Relaxed structures: Ibam SiS2(010) on P-4m2 InGaSb2(001) [zincblende (100)]

5 cells of SiS2(010) on 8 of InGaSb2(001), with [201] along [110]; the film is strained by +1.8% and +0.8% in the plane and −1.5% along its normal. The learned potential PET-MAD placed the film on the substrate, for up to three pairs of terminations. DFT then relaxed up to 6 Å on each side of the interface, with the rest of the substrate held and the rest of the film rigid, and the same atoms of each slab alone.

The interface (32 Ga, 32 In, 80 S, 64 Sb and 40 Si atoms), relaxed in r2SCAN+rVV10:
248
Lattice="8.8893 8.8893 0 -8.8893 8.8893 0 0 0 56" pbc="T T F"
Ga 2.224 2.224 6.697
Sb -2.216 4.168 6.704
Sb 2.224 4.727 6.709
Ga -2.22 6.669 6.697
Ga 6.669 6.669 6.697
Sb -6.661 8.612 6.704
Sb 2.228 8.612 6.704
Sb -2.221 9.171 6.709
Sb 6.668 9.171 6.709
Ga 2.224 11.114 6.697
Sb -2.216 13.057 6.704
Sb 2.224 13.616 6.709
In 0.003 0.003 8.49
In -4.442 4.448 8.49
In 0 4.449 8.493
In 4.447 4.448 8.49
In -4.445 8.893 8.493
In 0.003 8.893 8.49
In 4.445 8.893 8.493
In 0 13.338 8.493
Sb 0.005 2.225 10.225
Sb -4.439 6.67 10.225
Sb -0.005 6.671 10.225
Sb 4.45 6.67 10.225
Sb -4.45 11.116 10.225
Sb 0.005 11.114 10.225
Sb 4.44 11.116 10.225
Sb -0.005 15.56 10.225
Ga -2.222 2.222 11.693
Ga 2.222 2.222 11.693
Ga -6.667 6.667 11.693
Ga -2.222 6.667 11.693
Ga 2.222 6.667 11.693
Ga 6.667 6.667 11.693
Ga -2.222 11.112 11.693
Ga 2.222 11.112 11.693
Sb -2.222 4.445 13.18
Sb 2.222 4.445 13.18
Sb -6.667 8.889 13.18
Sb -2.222 8.889 13.18
Sb 2.222 8.889 13.18
Sb 6.667 8.889 13.18
Sb -2.222 13.334 13.18
Sb 2.222 13.334 13.18
In 0 0 14.887
In -4.445 4.445 14.887
In 0 4.445 14.887
In 4.445 4.445 14.887
In -4.445 8.889 14.887
In 0 8.889 14.887
In 4.445 8.889 14.887
In 0 13.334 14.887
Sb 0 2.222 16.594
Sb -4.445 6.667 16.594
Sb 0 6.667 16.594
Sb 4.445 6.667 16.594
Sb -4.445 11.112 16.594
Sb 0 11.112 16.594
Sb 4.445 11.112 16.594
Sb 0 15.556 16.594
Ga -2.222 2.222 18.081
Ga 2.222 2.222 18.081
Ga -6.667 6.667 18.081
Ga -2.222 6.667 18.081
Ga 2.222 6.667 18.081
Ga 6.667 6.667 18.081
Ga -2.222 11.112 18.081
Ga 2.222 11.112 18.081
Sb -2.222 4.445 19.568
Sb 2.222 4.445 19.568
Sb -6.667 8.889 19.568
Sb -2.222 8.889 19.568
Sb 2.222 8.889 19.568
Sb 6.667 8.889 19.568
Sb -2.222 13.334 19.568
Sb 2.222 13.334 19.568
In 0 0 21.275
In -4.445 4.445 21.275
In 0 4.445 21.275
In 4.445 4.445 21.275
In -4.445 8.889 21.275
In 0 8.889 21.275
In 4.445 8.889 21.275
In 0 13.334 21.275
Sb 0 2.222 22.983
Sb -4.445 6.667 22.983
Sb 0 6.667 22.983
Sb 4.445 6.667 22.983
Sb -4.445 11.112 22.983
Sb 0 11.112 22.983
Sb 4.445 11.112 22.983
Sb 0 15.556 22.983
Ga -2.222 2.222 24.469
Ga 2.222 2.222 24.469
Ga -6.667 6.667 24.469
Ga -2.222 6.667 24.469
Ga 2.222 6.667 24.469
Ga 6.667 6.667 24.469
Ga -2.222 11.112 24.469
Ga 2.222 11.112 24.469
Sb -2.193 4.439 25.937
Sb 2.239 4.442 25.942
Sb -6.693 8.891 25.948
Sb -2.247 8.895 25.945
Sb 2.198 8.889 25.934
Sb -2.203 13.329 25.946
Sb 2.232 13.332 25.934
Sb 6.657 8.895 25.951
In -4.423 4.472 27.626
In 4.414 8.946 27.642
In 0.027 4.386 27.664
In 4.463 4.476 27.655
In -0.024 8.848 27.652
In -4.475 8.951 27.66
In 0.025 13.277 27.663
In -0.019 17.747 27.686
Sb -0.335 6.611 29.438
Sb -4.191 6.705 29.415
Sb 4.685 6.729 29.429
Sb 4.17 11.177 29.449
Ga -2.204 2.222 29.544
Sb 0.315 2.179 29.501
Ga 2.175 6.652 29.493
Sb 0.331 11.042 29.469
Ga -2.18 11.121 29.502
Sb -4.695 11.173 29.49
Sb -0.316 15.485 29.464
Ga 2.193 15.541 29.463
S 1.743 4.84 32.791
S -5.592 9.369 32.823
S -2.086 2.334 32.85
S -1.876 11.812 32.861
S 1.544 13.012 32.856
S -0.122 17.054 32.914
S 5.154 6.046 32.993
S -3.604 6.347 33.035
S 3.426 9.871 32.979
S -0.255 7.86 33.056
Si 3.418 5.36 34.026
Si -7.29 8.823 34
Si 7.833 9.739 34.012
Si 5.136 10.584 34.043
Si 2.482 11.48 34.025
Si -0.162 12.413 33.999
Si -2.829 13.322 34.047
Si 0.752 6.266 34.056
Si -1.935 7.093 34.136
Si -4.627 7.912 34.064
S 0.672 1.555 35.059
S 0.77 10.867 35.146
S 4.186 12.167 35.122
S -4.566 12.619 35.084
S -0.918 5.514 35.167
S 2.449 6.846 35.221
S -6.351 7.301 35.18
S -2.96 8.644 35.2
S 6.162 9.103 35.192
S -1.11 13.936 35.164
S -1.869 2.857 37.619
S 1.536 4.185 37.615
S -3.798 5.963 37.615
S 5.243 6.413 37.619
S -0.091 8.191 37.619
S 3.314 9.519 37.615
S -5.425 9.969 37.619
S -2.02 11.297 37.615
S 1.687 13.525 37.619
S -0.242 16.63 37.615
Si 2.5 2.634 38.728
Si -0.166 3.524 38.728
Si -2.833 4.412 38.728
Si 6.946 7.08 38.728
Si 4.278 7.967 38.728
Si 1.612 8.857 38.728
Si -1.055 9.745 38.728
Si -3.722 10.635 38.728
Si 3.39 14.191 38.728
Si 0.723 15.079 38.728
S 0.798 1.974 39.842
S -1.13 5.077 39.837
S -6.464 6.855 39.837
S 2.576 7.307 39.842
S 5.981 8.633 39.837
S -2.758 9.085 39.842
S 0.648 10.411 39.837
S -4.686 12.188 39.837
S 4.353 12.641 39.842
S -0.98 14.419 39.842
S -2.02 2.408 42.29
S 1.687 4.635 42.294
S 5.091 5.963 42.29
S -3.647 6.413 42.294
S -0.242 7.741 42.29
S -5.576 9.519 42.29
S 3.465 9.969 42.294
S -1.869 11.747 42.294
S 1.536 13.075 42.29
S -0.091 17.08 42.294
Si 3.39 5.302 43.403
Si 0.723 6.189 43.403
Si -1.944 7.08 43.403
Si -4.611 7.967 43.403
Si -7.277 8.857 43.403
Si 7.834 9.745 43.403
Si 5.168 10.635 43.403
Si 2.5 11.523 43.403
Si -0.166 12.413 43.403
Si -2.833 13.301 43.403
S 0.648 1.521 44.512
S -0.98 5.529 44.517
S 2.426 6.855 44.512
S -6.314 7.307 44.517
S -2.908 8.633 44.512
S 6.131 9.085 44.517
S 0.798 10.863 44.517
S 4.204 12.188 44.512
S -4.536 12.641 44.517
S -1.13 13.966 44.512
S -1.861 2.871 47.049
S 1.537 4.175 47.04
S -3.797 5.952 47.04
S 5.251 6.426 47.049
S -0.083 8.204 47.049
S 3.315 9.508 47.04
S -5.416 9.982 47.049
S -2.019 11.286 47.04
S 1.695 13.538 47.049
S -0.241 16.62 47.04
Si 2.506 2.638 48.17
Si -0.161 3.526 48.169
Si -2.828 4.416 48.17
Si 6.951 7.082 48.169
Si 4.284 7.971 48.17
Si 1.617 8.859 48.169
Si -1.05 9.749 48.17
Si -3.716 10.637 48.169
Si 3.395 14.193 48.169
Si 0.728 15.083 48.17
S 0.81 2 49.311
S -1.133 5.054 49.31
S -6.466 6.832 49.31
S 2.588 7.334 49.311
S 5.979 8.609 49.31
S -2.745 9.112 49.311
S 0.645 10.387 49.31
S -4.688 12.165 49.31
S 4.366 12.668 49.311
S -0.968 14.445 49.311

The strained slab of Ibam SiS2(010) alone (80 S and 40 Si atoms), relaxed in r2SCAN+rVV10:
120
Lattice="8.8893 8.8893 0 -8.8893 8.8893 0 0 0 30.24" pbc="T T F"
S -2.044 2.384 6.873
S 1.679 4.664 6.873
S 5.068 5.939 6.873
S -3.654 6.442 6.873
S -0.265 7.717 6.873
S -5.599 9.495 6.873
S 3.457 9.998 6.872
S -1.876 11.775 6.872
S 1.513 13.05 6.873
S -0.099 17.109 6.872
Si 3.374 5.302 8.014
Si 0.707 6.19 8.014
Si -1.96 7.08 8.015
Si -4.627 7.968 8.014
Si -7.293 8.858 8.014
Si 7.818 9.746 8.014
Si 5.151 10.636 8.014
Si 2.484 11.524 8.014
Si -0.182 12.413 8.014
Si -2.849 13.302 8.014
S 0.627 1.507 9.142
S -0.992 5.537 9.138
S 2.405 6.84 9.142
S -6.326 7.316 9.139
S -2.929 8.619 9.143
S 6.119 9.094 9.138
S 0.786 10.871 9.139
S 4.182 12.174 9.142
S -4.548 12.649 9.138
S -1.151 13.952 9.142
S -1.889 2.86 11.676
S 1.515 4.188 11.671
S -3.818 5.966 11.671
S 5.222 6.416 11.676
S -0.112 8.194 11.676
S 3.293 9.522 11.671
S -5.445 9.972 11.676
S -2.041 11.3 11.671
S 1.666 13.527 11.676
S -0.263 16.633 11.671
Si 2.48 2.636 12.784
Si -0.186 3.526 12.785
Si -2.854 4.414 12.784
Si 6.925 7.082 12.785
Si 4.258 7.97 12.784
Si 1.591 8.86 12.785
Si -1.076 9.748 12.784
Si -3.742 10.638 12.785
Si 3.369 14.194 12.785
Si 0.702 15.081 12.784
S 0.777 1.976 13.899
S -1.151 5.08 13.893
S -6.484 6.858 13.893
S 2.555 7.31 13.899
S 5.961 8.635 13.893
S -2.779 9.088 13.899
S 0.627 10.413 13.893
S -4.706 12.191 13.893
S 4.333 12.643 13.899
S -1.001 14.421 13.899
S -2.041 2.41 16.346
S 5.071 5.966 16.346
S -0.263 7.744 16.346
S -5.596 9.522 16.346
S 1.515 13.077 16.346
S 1.666 4.638 16.351
S -3.667 6.416 16.351
S 3.444 9.972 16.351
S -1.889 11.749 16.351
S -0.112 17.083 16.351
Si 3.369 5.304 17.46
Si 0.702 6.192 17.46
Si -1.964 7.082 17.46
Si -4.632 7.97 17.46
Si -7.298 8.86 17.46
Si 7.813 9.748 17.46
Si 5.147 10.638 17.46
Si 2.48 11.525 17.46
Si -0.186 12.416 17.46
Si -2.854 13.303 17.46
S 0.627 1.524 18.568
S -1.001 5.532 18.574
S 2.405 6.858 18.568
S -6.334 7.31 18.574
S -2.929 8.635 18.568
S 6.111 9.088 18.574
S 0.777 10.866 18.574
S 4.183 12.191 18.568
S -4.556 12.643 18.574
S -1.151 13.969 18.568
S -1.881 2.873 21.105
S 1.516 4.177 21.097
S -3.817 5.955 21.097
S 5.23 6.429 21.105
S -0.104 8.207 21.105
S 3.294 9.511 21.097
S -5.437 9.985 21.105
S -2.039 11.289 21.097
S 1.674 13.54 21.105
S -0.261 16.622 21.097
Si 2.485 2.641 22.227
Si -0.181 3.529 22.226
Si -2.848 4.418 22.227
Si 6.93 7.084 22.226
Si 4.263 7.974 22.227
Si 1.597 8.862 22.226
Si -1.07 9.752 22.227
Si -3.737 10.64 22.226
Si 3.374 14.196 22.226
Si 0.707 15.085 22.227
S 0.79 2.003 23.368
S -1.153 5.056 23.367
S -6.487 6.834 23.367
S 2.568 7.337 23.368
S 5.958 8.612 23.367
S -2.766 9.114 23.368
S 0.625 10.39 23.367
S -4.709 12.168 23.367
S 4.346 12.67 23.368
S -0.988 14.448 23.368

The interface (32 Ga, 32 In, 80 S, 64 Sb and 40 Si atoms), relaxed in r2SCAN+rVV10:
248
Lattice="8.8893 8.8893 0 -8.8893 8.8893 0 0 0 56" pbc="T T F"
In -0.002 0.01 6.837
In -4.447 4.455 6.837
In 4.442 4.455 6.837
In -0.002 8.9 6.837
Sb -0.004 2.684 6.989
Sb -0.002 6.226 6.987
Sb -4.448 7.128 6.989
Sb 4.441 7.128 6.989
Sb -4.446 10.67 6.987
Sb 4.443 10.67 6.987
Sb -0.004 11.573 6.989
Sb -0.002 15.115 6.987
Ga -2.228 2.229 8.533
Ga 2.219 2.226 8.532
Ga -6.673 6.673 8.533
Ga -2.226 6.671 8.532
Ga 2.216 6.673 8.533
Ga 6.663 6.671 8.532
Ga -2.228 11.118 8.533
Ga 2.219 11.116 8.532
Sb 2.245 4.449 10.06
Sb -2.244 4.451 10.061
Sb -6.689 8.895 10.061
Sb -2.199 8.893 10.06
Sb 2.2 8.895 10.061
Sb 6.69 8.893 10.06
Sb -2.244 13.34 10.061
Sb 2.245 13.338 10.06
In 0 0 11.758
In -4.445 4.445 11.758
In 0 4.445 11.758
In 4.445 4.445 11.758
In -4.445 8.889 11.758
In 0 8.889 11.758
In 4.445 8.889 11.758
In 0 13.334 11.758
Sb 0 2.222 13.466
Sb -4.445 6.667 13.466
Sb 0 6.667 13.466
Sb 4.445 6.667 13.466
Sb -4.445 11.112 13.466
Sb 0 11.112 13.466
Sb 4.445 11.112 13.466
Sb 0 15.556 13.466
Ga -2.222 2.222 14.952
Ga 2.222 2.222 14.952
Ga -6.667 6.667 14.952
Ga -2.222 6.667 14.952
Ga 2.222 6.667 14.952
Ga 6.667 6.667 14.952
Ga -2.222 11.112 14.952
Ga 2.222 11.112 14.952
Sb -2.222 4.445 16.439
Sb 2.222 4.445 16.439
Sb -6.667 8.889 16.439
Sb -2.222 8.889 16.439
Sb 2.222 8.889 16.439
Sb 6.667 8.889 16.439
Sb -2.222 13.334 16.439
Sb 2.222 13.334 16.439
In 0 0 18.146
In -4.445 4.445 18.146
In 0 4.445 18.146
In 4.445 4.445 18.146
In -4.445 8.889 18.146
In 0 8.889 18.146
In 4.445 8.889 18.146
In 0 13.334 18.146
Sb 0 2.222 19.854
Sb -4.445 6.667 19.854
Sb 0 6.667 19.854
Sb 4.445 6.667 19.854
Sb -4.445 11.112 19.854
Sb 0 11.112 19.854
Sb 4.445 11.112 19.854
Sb 0 15.556 19.854
Ga -2.222 2.222 21.341
Ga 2.222 2.222 21.341
Ga -6.667 6.667 21.341
Ga -2.222 6.667 21.341
Ga 2.222 6.667 21.341
Ga 6.667 6.667 21.341
Ga -2.222 11.112 21.341
Ga 2.222 11.112 21.341
Sb -2.222 4.445 22.827
Sb 2.222 4.445 22.827
Sb -6.667 8.889 22.827
Sb -2.222 8.889 22.827
Sb 2.222 8.889 22.827
Sb 6.667 8.889 22.827
Sb -2.222 13.334 22.827
Sb 2.222 13.334 22.827
In 0 0 24.535
In -4.445 4.445 24.535
In 0 4.445 24.535
In 4.445 4.445 24.535
In -4.445 8.889 24.535
In 0 8.889 24.535
In 4.445 8.889 24.535
In 0 13.334 24.535
Sb -0.029 2.236 26.223
Sb -4.426 6.685 26.233
Sb -0.026 6.65 26.231
Sb 4.467 6.683 26.228
Sb -4.418 11.098 26.232
Sb -0.041 11.125 26.232
Sb 4.462 11.096 26.219
Sb -0.023 15.539 26.238
Ga 2.217 2.217 27.678
Ga 2.223 6.651 27.686
Ga 2.216 11.093 27.67
Ga 2.224 15.543 27.705
Ga -2.225 6.676 27.787
Ga 6.658 6.685 27.789
Ga -2.232 11.12 27.813
Ga 6.658 11.117 27.773
Sb 2.66 4.424 29.229
Sb -7.127 8.894 29.234
Sb 1.765 8.873 29.21
Sb 2.667 13.289 29.234
Sb -2.68 4.449 29.34
Sb -1.785 8.891 29.396
Sb 7.093 8.914 29.362
Sb -2.68 13.366 29.384
In -4.469 8.904 29.614
In 0.002 13.327 29.581
In -0.003 4.42 29.68
In 4.413 8.925 29.709
S 4.564 9.974 32.738
S -4.131 10.677 32.681
S -0.679 11.785 32.703
S -0.474 3.552 32.755
S -2.469 6.606 32.836
S -7.874 8.268 32.79
S 3.026 14.161 32.793
S 2.887 4.924 32.935
S 6.524 6.906 32.871
S 1.179 8.649 32.883
Si -2.408 11.219 33.832
Si -1.516 5.037 33.922
Si -4.181 5.919 33.93
Si 5.577 8.492 33.934
Si 2.88 9.372 33.942
Si 0.236 10.264 33.906
Si -5.054 12.174 33.914
Si 2.03 15.667 33.94
Si -0.652 16.505 33.946
Si 1.187 4.173 33.976
S 2.138 2.554 35
S -3.22 4.319 34.992
S -5.154 7.466 35.049
S 7.275 9.216 35.006
S -1.503 9.667 34.994
S 1.941 10.981 34.989
S -3.319 12.751 35.016
S 0.151 5.649 35.12
S 3.893 7.9 35.113
S 0.34 14.975 35.069
S -0.713 2.99 37.494
S 2.994 5.218 37.499
S 6.399 6.546 37.494
S -2.34 6.996 37.499
S 1.065 8.324 37.494
S -7.673 8.774 37.499
S -4.269 10.102 37.494
S 4.772 10.552 37.499
S -0.562 12.33 37.499
S 2.843 13.658 37.494
Si 0.252 1.439 38.607
Si 4.697 5.884 38.608
Si 2.03 6.772 38.607
Si -0.636 7.662 38.608
Si -3.304 8.55 38.607
Si -5.97 9.44 38.608
Si 6.475 11.218 38.608
Si 3.808 12.106 38.607
Si 1.141 12.996 38.608
Si -1.526 13.884 38.607
S 1.955 2.104 39.716
S -3.379 3.882 39.716
S 0.327 6.112 39.722
S 3.733 7.438 39.716
S -5.006 7.89 39.722
S -1.601 9.216 39.716
S 7.439 9.668 39.722
S 2.105 11.446 39.722
S -3.229 13.224 39.722
S 0.177 14.549 39.716
S -0.562 3.44 42.174
S 2.843 4.768 42.169
S -2.491 6.546 42.169
S 6.55 6.996 42.174
S -7.824 8.324 42.169
S 1.216 8.774 42.174
S 4.621 10.102 42.169
S -4.117 10.552 42.174
S -0.713 11.88 42.169
S 2.994 14.107 42.174
Si 1.141 4.107 43.283
Si -1.526 4.994 43.282
Si -4.192 5.884 43.283
Si 5.585 8.55 43.282
Si 2.919 9.44 43.283
Si 0.252 10.328 43.282
Si -2.414 11.218 43.283
Si -5.082 12.106 43.282
Si 2.03 15.661 43.282
Si -0.636 16.552 43.283
S 2.105 2.557 44.397
S -3.229 4.334 44.397
S 0.177 5.66 44.391
S -5.156 7.438 44.391
S 3.883 7.89 44.397
S 7.289 9.216 44.391
S -1.451 9.668 44.397
S 1.955 10.993 44.391
S -3.379 12.771 44.391
S 0.327 15.002 44.397
S -0.712 2.979 46.92
S 3.002 5.231 46.928
S 6.4 6.535 46.92
S -2.332 7.009 46.928
S 1.066 8.313 46.92
S -7.665 8.787 46.928
S -4.267 10.091 46.92
S 4.78 10.565 46.928
S -0.554 12.343 46.928
S 2.844 13.647 46.92
Si 4.702 5.886 48.049
Si -0.631 7.664 48.049
Si -5.965 9.442 48.049
Si 6.48 11.22 48.049
Si 1.146 12.998 48.049
Si 0.257 1.443 48.05
Si 2.035 6.776 48.05
Si -3.298 8.554 48.05
Si 3.813 12.11 48.05
Si -1.52 13.888 48.05
S 1.953 2.081 49.19
S -3.381 3.859 49.19
S 0.34 6.139 49.191
S 3.73 7.414 49.19
S -4.994 7.917 49.191
S -1.603 9.192 49.19
S 7.451 9.695 49.191
S 2.118 11.473 49.191
S -3.216 13.25 49.191
S 0.175 14.526 49.19
